Relaxed structures from a DFT study of Ni(tmeda)(C2H4)Cl adsorbed on Ni(111)

They can include metastable forms and reference structures, such as a clean host or a free molecule. Learned potentials proposed many of the starting structures, and made any amorphous part.

A slab (C8ClH20N2Ni101, net moment 63.9 μB), relaxed in rev-vdW-DF2 with the first 50 atoms held:
132
Lattice="12.3637 0 0 -6.1818 10.7072 0 0 0 25" pbc="T T F"
Ni 0 0 6
Ni 2.473 0 6
Ni 4.946 0 6
Ni 7.418 0 6
Ni 9.891 0 6
Ni -1.236 2.141 6
Ni 1.236 2.141 6
Ni 3.709 2.141 6
Ni 6.182 2.141 6
Ni 8.655 2.141 6
Ni -2.473 4.283 6
Ni 0 4.283 6
Ni 2.473 4.283 6
Ni 4.946 4.283 6
Ni 7.418 4.283 6
Ni -3.709 6.424 6
Ni -1.236 6.424 6
Ni 1.236 6.424 6
Ni 3.709 6.424 6
Ni 6.182 6.424 6
Ni -4.946 8.566 6
Ni -2.473 8.566 6
Ni 0 8.566 6
Ni 2.473 8.566 6
Ni 4.946 8.566 6
Ni 0 1.428 8.019
Ni 2.473 1.428 8.019
Ni 4.946 1.428 8.019
Ni 7.418 1.428 8.019
Ni 9.891 1.428 8.019
Ni -1.236 3.569 8.019
Ni 1.236 3.569 8.019
Ni 3.709 3.569 8.019
Ni 6.182 3.569 8.019
Ni 8.655 3.569 8.019
Ni -2.473 5.71 8.019
Ni 0 5.71 8.019
Ni 2.473 5.71 8.019
Ni 4.946 5.71 8.019
Ni 7.418 5.71 8.019
Ni -3.709 7.852 8.019
Ni -1.236 7.852 8.019
Ni 1.236 7.852 8.019
Ni 3.709 7.852 8.019
Ni 6.182 7.852 8.019
Ni -4.946 9.993 8.019
Ni -2.473 9.993 8.019
Ni 0 9.993 8.019
Ni 2.473 9.993 8.019
Ni 4.946 9.993 8.019
Ni 1.238 0.714 10.028
Ni 3.71 0.722 10.04
Ni 8.652 0.716 10.025
Ni 11.124 0.71 10.034
Ni 2.486 2.848 10.037
Ni 0.001 2.853 10.028
Ni 9.884 2.853 10.035
Ni -1.238 4.993 10.029
Ni 1.235 4.992 10.017
Ni 3.71 5.011 10.045
Ni 6.171 4.992 10.031
Ni 8.654 4.996 10.026
Ni -2.47 7.141 10.027
Ni -0.004 7.138 10.02
Ni 2.473 7.14 10.033
Ni 4.941 7.141 10.036
Ni 7.42 7.14 10.027
Ni -3.708 9.284 10.028
Ni -1.234 9.289 10.023
Ni 1.249 9.269 10.035
Ni 3.711 9.279 10.044
Ni 6.181 0.736 10.059
Ni 4.957 2.847 10.052
Ni 7.408 2.846 10.056
Ni 6.169 9.272 10.056
Ni 0.01 0.02 12.025
Ni 2.471 0.004 12.033
Ni 9.874 0.041 12.038
Ni 1.233 2.139 12.031
Ni -1.232 2.152 12.021
Ni -2.469 4.284 12.027
Ni -0.015 4.278 12.031
Ni 2.422 4.281 11.998
Ni 4.93 4.282 12.046
Ni 7.458 4.313 12.001
Ni -3.696 6.435 12.032
Ni -1.249 6.42 12.03
Ni 1.193 6.405 12.003
Ni 6.22 6.425 12
Ni -4.921 8.576 12.029
Ni -2.476 8.566 12.028
Ni -0.026 8.554 12.003
Ni -1.248 10.688 12.028
Ni 1.217 10.684 12.002
Ni 3.714 2.133 12.083
Ni 8.665 2.142 12.067
Ni 3.697 6.39 12.056
Ni 2.434 8.58 12.062
Ni 4.995 8.602 12.08
Ni 6.213 2.136 12.292
C 4.952 3.102 13.732
H 4.712 4.206 13.869
Cl 3.773 7.818 13.856
Ni 7.702 1.065 14.02
H 4.122 2.515 14.171
C 6.309 2.77 14.198
H 6.95 3.653 14.335
H -0.319 8.877 14.355
H 10.849 1.018 14.47
H 9.944 3.184 14.676
H 1.391 8.547 14.751
H 6.339 2.108 15.081
C 0.445 8.933 15.148
H 4.787 0.157 15.16
H 3.905 10.307 15.212
C 10.319 0.66 15.366
N 9.084 1.458 15.543
C 9.469 2.884 15.622
N 0.606 10.335 15.575
H 8.579 3.505 15.785
C 5.464 0.099 16.026
H 0.113 8.3 15.997
H 10.979 0.774 16.249
H 5.531 1.089 16.495
H 10.179 3.046 16.456
H 2.372 9.652 16.47
C 1.59 10.397 16.678
C 8.392 1.069 16.796
H -1.145 10.102 16.767
H 7.617 1.827 16.996
H 9.101 1.092 17.647
H 1.12 10.11 17.64

A slab (C8ClH20N2Ni101, net moment 63.8 μB), relaxed in rev-vdW-DF2 with the first 50 atoms held:
132
Lattice="12.3637 0 0 -6.1818 10.7072 0 0 0 25" pbc="T T F"
Ni 0 0 6
Ni 2.473 0 6
Ni 4.946 0 6
Ni 7.418 0 6
Ni 9.891 0 6
Ni -1.236 2.141 6
Ni 1.236 2.141 6
Ni 3.709 2.141 6
Ni 6.182 2.141 6
Ni 8.655 2.141 6
Ni -2.473 4.283 6
Ni 0 4.283 6
Ni 2.473 4.283 6
Ni 4.946 4.283 6
Ni 7.418 4.283 6
Ni -3.709 6.424 6
Ni -1.236 6.424 6
Ni 1.236 6.424 6
Ni 3.709 6.424 6
Ni 6.182 6.424 6
Ni -4.946 8.566 6
Ni -2.473 8.566 6
Ni 0 8.566 6
Ni 2.473 8.566 6
Ni 4.946 8.566 6
Ni 0 1.428 8.019
Ni 2.473 1.428 8.019
Ni 4.946 1.428 8.019
Ni 7.418 1.428 8.019
Ni 9.891 1.428 8.019
Ni -1.236 3.569 8.019
Ni 1.236 3.569 8.019
Ni 3.709 3.569 8.019
Ni 6.182 3.569 8.019
Ni 8.655 3.569 8.019
Ni -2.473 5.71 8.019
Ni 0 5.71 8.019
Ni 2.473 5.71 8.019
Ni 4.946 5.71 8.019
Ni 7.418 5.71 8.019
Ni -3.709 7.852 8.019
Ni -1.236 7.852 8.019
Ni 1.236 7.852 8.019
Ni 3.709 7.852 8.019
Ni 6.182 7.852 8.019
Ni -4.946 9.993 8.019
Ni -2.473 9.993 8.019
Ni 0 9.993 8.019
Ni 2.473 9.993 8.019
Ni 4.946 9.993 8.019
Ni 1.239 0.712 10.03
Ni 3.71 0.715 10.029
Ni 8.653 0.714 10.031
Ni 11.128 0.712 10.031
Ni 4.949 2.847 10.028
Ni 0.001 2.853 10.024
Ni 2.473 2.87 10.047
Ni 7.411 2.863 10.047
Ni 9.889 2.858 10.03
Ni -1.241 5.003 10.021
Ni 1.236 5.003 10.033
Ni 3.701 5.003 10.045
Ni 6.182 4.997 10.021
Ni -2.469 7.141 10.025
Ni 0.015 7.135 10.045
Ni 7.421 7.142 10.014
Ni -3.704 9.281 10.027
Ni -1.229 9.28 10.03
Ni 1.239 9.276 10.029
Ni 3.712 9.277 10.027
Ni 6.18 9.275 10.029
Ni 6.183 0.731 10.06
Ni 8.635 4.991 10.055
Ni 2.488 7.127 10.066
Ni 4.925 7.126 10.059
Ni 9.897 0 12.032
Ni 12.361 0.001 12.031
Ni 1.216 2.123 12.028
Ni 3.683 2.119 12.016
Ni 8.682 2.126 12.013
Ni 11.124 2.134 12.031
Ni -2.466 4.291 12.023
Ni -0.05 4.261 12
Ni 4.909 4.266 11.973
Ni -1.246 6.431 12.025
Ni -3.691 6.452 12.017
Ni 6.226 6.477 11.994
Ni -4.934 8.585 12.018
Ni -2.47 8.574 12.032
Ni -0.005 8.576 12.029
Ni 2.478 8.597 12.016
Ni 4.948 8.581 12.026
Ni -3.715 10.704 12.035
Ni -1.247 10.699 12.032
Ni 1.24 10.694 12.031
Ni 6.173 2.115 12.104
Ni 2.427 4.257 12.076
Ni 7.437 4.318 12.108
Ni 1.219 6.437 12.078
Ni 3.752 6.417 12.252
C 2.313 5.637 13.673
H 2.136 4.55 13.929
Ni 5.484 5.438 13.946
Cl 6.658 3.342 14.024
H 1.39 6.211 13.973
C 3.569 6.145 14.258
H 6.919 8.103 14.525
H 8.347 6.225 14.684
H 3.51 7.143 14.713
H 3.971 5.369 14.98
C 6.39 7.818 15.446
H 5.347 8.15 15.362
C 7.882 5.965 15.647
N 6.449 6.346 15.612
H 7.996 4.886 15.799
H 3.42 2.22 16.011
H 5.197 2.212 15.97
H 6.866 8.323 16.309
C 4.324 2.559 16.538
H 8.399 6.51 16.46
N 4.326 4.017 16.616
H 6.398 3.935 16.813
H 2.24 4.105 16.816
C 5.808 6.017 16.92
H 4.857 6.568 16.958
C 5.562 4.534 17.203
C 3.139 4.484 17.322
H 3.083 5.582 17.322
H 4.341 2.086 17.545
H 6.448 6.435 17.723
H 5.562 4.392 18.309
H 3.119 4.136 18.379

A slab (C8ClH20N2Ni101, net moment 64.7 μB), relaxed in rev-vdW-DF2 with the first 50 atoms held:
132
Lattice="12.3637 0 0 -6.1818 10.7072 0 0 0 25" pbc="T T F"
Ni 0 0 6
Ni 2.473 0 6
Ni 4.946 0 6
Ni 7.418 0 6
Ni 9.891 0 6
Ni -1.236 2.141 6
Ni 1.236 2.141 6
Ni 3.709 2.141 6
Ni 6.182 2.141 6
Ni 8.655 2.141 6
Ni -2.473 4.283 6
Ni 0 4.283 6
Ni 2.473 4.283 6
Ni 4.946 4.283 6
Ni 7.418 4.283 6
Ni -3.709 6.424 6
Ni -1.236 6.424 6
Ni 1.236 6.424 6
Ni 3.709 6.424 6
Ni 6.182 6.424 6
Ni -4.946 8.566 6
Ni -2.473 8.566 6
Ni 0 8.566 6
Ni 2.473 8.566 6
Ni 4.946 8.566 6
Ni 0 1.428 8.019
Ni 2.473 1.428 8.019
Ni 4.946 1.428 8.019
Ni 7.418 1.428 8.019
Ni 9.891 1.428 8.019
Ni -1.236 3.569 8.019
Ni 1.236 3.569 8.019
Ni 3.709 3.569 8.019
Ni 6.182 3.569 8.019
Ni 8.655 3.569 8.019
Ni -2.473 5.71 8.019
Ni 0 5.71 8.019
Ni 2.473 5.71 8.019
Ni 4.946 5.71 8.019
Ni 7.418 5.71 8.019
Ni -3.709 7.852 8.019
Ni -1.236 7.852 8.019
Ni 1.236 7.852 8.019
Ni 3.709 7.852 8.019
Ni 6.182 7.852 8.019
Ni -4.946 9.993 8.019
Ni -2.473 9.993 8.019
Ni 0 9.993 8.019
Ni 2.473 9.993 8.019
Ni 4.946 9.993 8.019
Ni 1.237 0.713 10.033
Ni 3.711 0.709 10.025
Ni 8.655 0.71 10.029
Ni 11.129 0.713 10.034
Ni 0 2.857 10.03
Ni 2.473 2.857 10.026
Ni 4.954 2.856 10.042
Ni 7.412 2.855 10.047
Ni 9.891 2.856 10.031
Ni -1.236 4.997 10.031
Ni 1.236 4.997 10.029
Ni 3.721 4.99 10.05
Ni 6.183 4.991 10.041
Ni -2.47 7.136 10.033
Ni 0.001 7.136 10.028
Ni 2.472 7.136 10.029
Ni 4.945 7.136 10.032
Ni 7.421 7.136 10.033
Ni -3.708 9.276 10.031
Ni -1.236 9.282 10.028
Ni 1.237 9.283 10.027
Ni 3.711 9.277 10.028
Ni 6.183 9.278 10.037
Ni 6.182 0.733 10.066
Ni 8.643 4.989 10.056
Ni 12.362 0 12.038
Ni -1.229 2.14 12.032
Ni 1.224 2.14 12.027
Ni 3.673 2.122 11.997
Ni 8.687 2.121 12.011
Ni -2.452 4.287 12.03
Ni -0.001 4.285 12.034
Ni 2.449 4.287 12.025
Ni -3.698 6.443 12.034
Ni -1.235 6.427 12.034
Ni 1.231 6.427 12.032
Ni 3.695 6.44 12.032
Ni 6.179 6.459 12.017
Ni -4.945 8.573 12.038
Ni -2.475 8.568 12.035
Ni -0.006 8.561 12.011
Ni 2.473 8.566 12.022
Ni 4.941 8.572 12.036
Ni -3.718 10.698 12.028
Ni -1.248 10.69 12.038
Ni 1.241 10.695 12.034
Ni 3.714 10.698 12.029
Ni 6.175 2.086 12.122
Ni 4.899 4.307 12.062
Ni 7.462 4.309 12.074
Cl 6.214 3.584 13.9
H 0.055 9.311 14.27
H 8.853 2.326 14.363
H 3.439 1.082 14.543
H 3.606 2.852 14.497
H 1.7 9.433 14.942
C 3.463 1.989 15.163
C 0.643 9.286 15.201
Ni 6.496 1.636 15.288
C 8.514 1.8 15.267
H 8.986 0.823 15.41
H -1.759 10.031 15.391
H 2.489 2.099 15.678
H 0.518 8.293 15.676
N 4.57 1.923 16.143
N 0.186 10.364 16.099
C 7.977 2.527 16.334
H 7.869 3.613 16.256
H 4.694 4.024 16.275
C -1.265 10.205 16.361
C 4.555 3.164 16.943
C 4.367 0.745 17.023
H -1.452 9.314 16.992
H 2.022 10.368 17.137
H 3.293 0.616 17.256
H 8.009 2.141 17.358
C 0.953 10.259 17.355
H 3.589 3.278 17.473
H 5.374 3.145 17.674
H 0.788 9.269 17.82
H 4.885 0.937 17.974
H 6.843 0.333 18.065

A slab (C8ClH20N2Ni101, net moment 63.6 μB), relaxed in rev-vdW-DF2 with the first 50 atoms held:
132
Lattice="12.3637 0 0 -6.1818 10.7072 0 0 0 25" pbc="T T F"
Ni 0 0 6
Ni 2.473 0 6
Ni 4.946 0 6
Ni 7.418 0 6
Ni 9.891 0 6
Ni -1.236 2.141 6
Ni 1.236 2.141 6
Ni 3.709 2.141 6
Ni 6.182 2.141 6
Ni 8.655 2.141 6
Ni -2.473 4.283 6
Ni 0 4.283 6
Ni 2.473 4.283 6
Ni 4.946 4.283 6
Ni 7.418 4.283 6
Ni -3.709 6.424 6
Ni -1.236 6.424 6
Ni 1.236 6.424 6
Ni 3.709 6.424 6
Ni 6.182 6.424 6
Ni -4.946 8.566 6
Ni -2.473 8.566 6
Ni 0 8.566 6
Ni 2.473 8.566 6
Ni 4.946 8.566 6
Ni 0 1.428 8.019
Ni 2.473 1.428 8.019
Ni 4.946 1.428 8.019
Ni 7.418 1.428 8.019
Ni 9.891 1.428 8.019
Ni -1.236 3.569 8.019
Ni 1.236 3.569 8.019
Ni 3.709 3.569 8.019
Ni 6.182 3.569 8.019
Ni 8.655 3.569 8.019
Ni -2.473 5.71 8.019
Ni 0 5.71 8.019
Ni 2.473 5.71 8.019
Ni 4.946 5.71 8.019
Ni 7.418 5.71 8.019
Ni -3.709 7.852 8.019
Ni -1.236 7.852 8.019
Ni 1.236 7.852 8.019
Ni 3.709 7.852 8.019
Ni 6.182 7.852 8.019
Ni -4.946 9.993 8.019
Ni -2.473 9.993 8.019
Ni 0 9.993 8.019
Ni 2.473 9.993 8.019
Ni 4.946 9.993 8.019
Ni 3.716 0.71 10.039
Ni 6.177 0.714 10.028
Ni 8.657 0.715 10.018
Ni 11.129 0.71 10.028
Ni 0.01 2.857 10.042
Ni 2.475 2.856 10.038
Ni 4.945 2.873 10.048
Ni 7.415 2.855 10.02
Ni 9.895 2.858 10.026
Ni 1.238 4.999 10.036
Ni 6.176 5.001 10.035
Ni 8.657 5 10.022
Ni -2.474 7.138 10.019
Ni 0.005 7.133 10.018
Ni 4.94 7.131 10.041
Ni 7.404 7.132 10.048
Ni -3.714 9.278 10.025
Ni -1.237 9.282 10.024
Ni 1.238 9.275 10.027
Ni 3.698 9.272 10.034
Ni 6.181 9.277 10.025
Ni 1.241 0.729 10.055
Ni -1.219 4.987 10.051
Ni 3.699 4.999 10.066
Ni 2.493 7.137 10.072
Ni 7.426 0.036 12.018
Ni 9.884 0.008 12.02
Ni 3.74 2.108 12.017
Ni 6.192 2.137 12.025
Ni 8.654 2.147 12.017
Ni 11.095 2.127 12.011
Ni 2.48 4.28 12.039
Ni 7.451 4.268 12.005
Ni 9.876 4.287 12.028
Ni -3.706 6.427 12.024
Ni -1.258 6.438 12.011
Ni 1.215 6.463 12.012
Ni -4.947 8.573 12.03
Ni -2.484 8.566 12.013
Ni -0.033 8.554 12.02
Ni 4.942 8.603 12.001
Ni -3.698 10.686 12.031
Ni 6.177 10.694 12.028
Ni 1.232 2.082 12.084
Ni -0.052 4.309 12.084
Ni 4.967 4.27 12.079
Ni 6.2 6.433 12.079
Ni 2.438 8.601 12.102
Ni -1.216 10.692 12.063
Ni 3.691 6.462 12.166
C 4.996 5.69 13.722
Cl 1.229 3.563 13.858
Ni 0.956 9.452 13.927
H 5.038 4.599 13.987
H 5.96 6.188 14.004
C 3.788 6.38 14.119
H 9.816 0.538 14.411
H -1.847 7.854 14.423
H 2.966 5.782 14.523
H 3.886 7.383 14.549
H 7.807 1.709 14.635
H 0.135 6.574 14.631
H -1.965 9.488 15.12
H 3.873 9.652 15.174
C -1.588 8.472 15.296
C 3.41 10.639 15.303
N 1.947 10.495 15.445
C 7.53 1.139 15.534
N -0.119 8.5 15.459
H 6.434 1.081 15.562
C 0.373 7.108 15.563
H 1.461 7.095 15.7
H 10.021 0.432 16.194
H -2.068 8.043 16.198
H 7.9 1.666 16.436
H -0.111 6.591 16.416
H 2.329 8.835 16.663
C 0.211 9.263 16.686
C 1.659 9.708 16.667
H -0.455 10.137 16.724
H 0.005 8.655 17.589
H 1.892 10.3 17.575
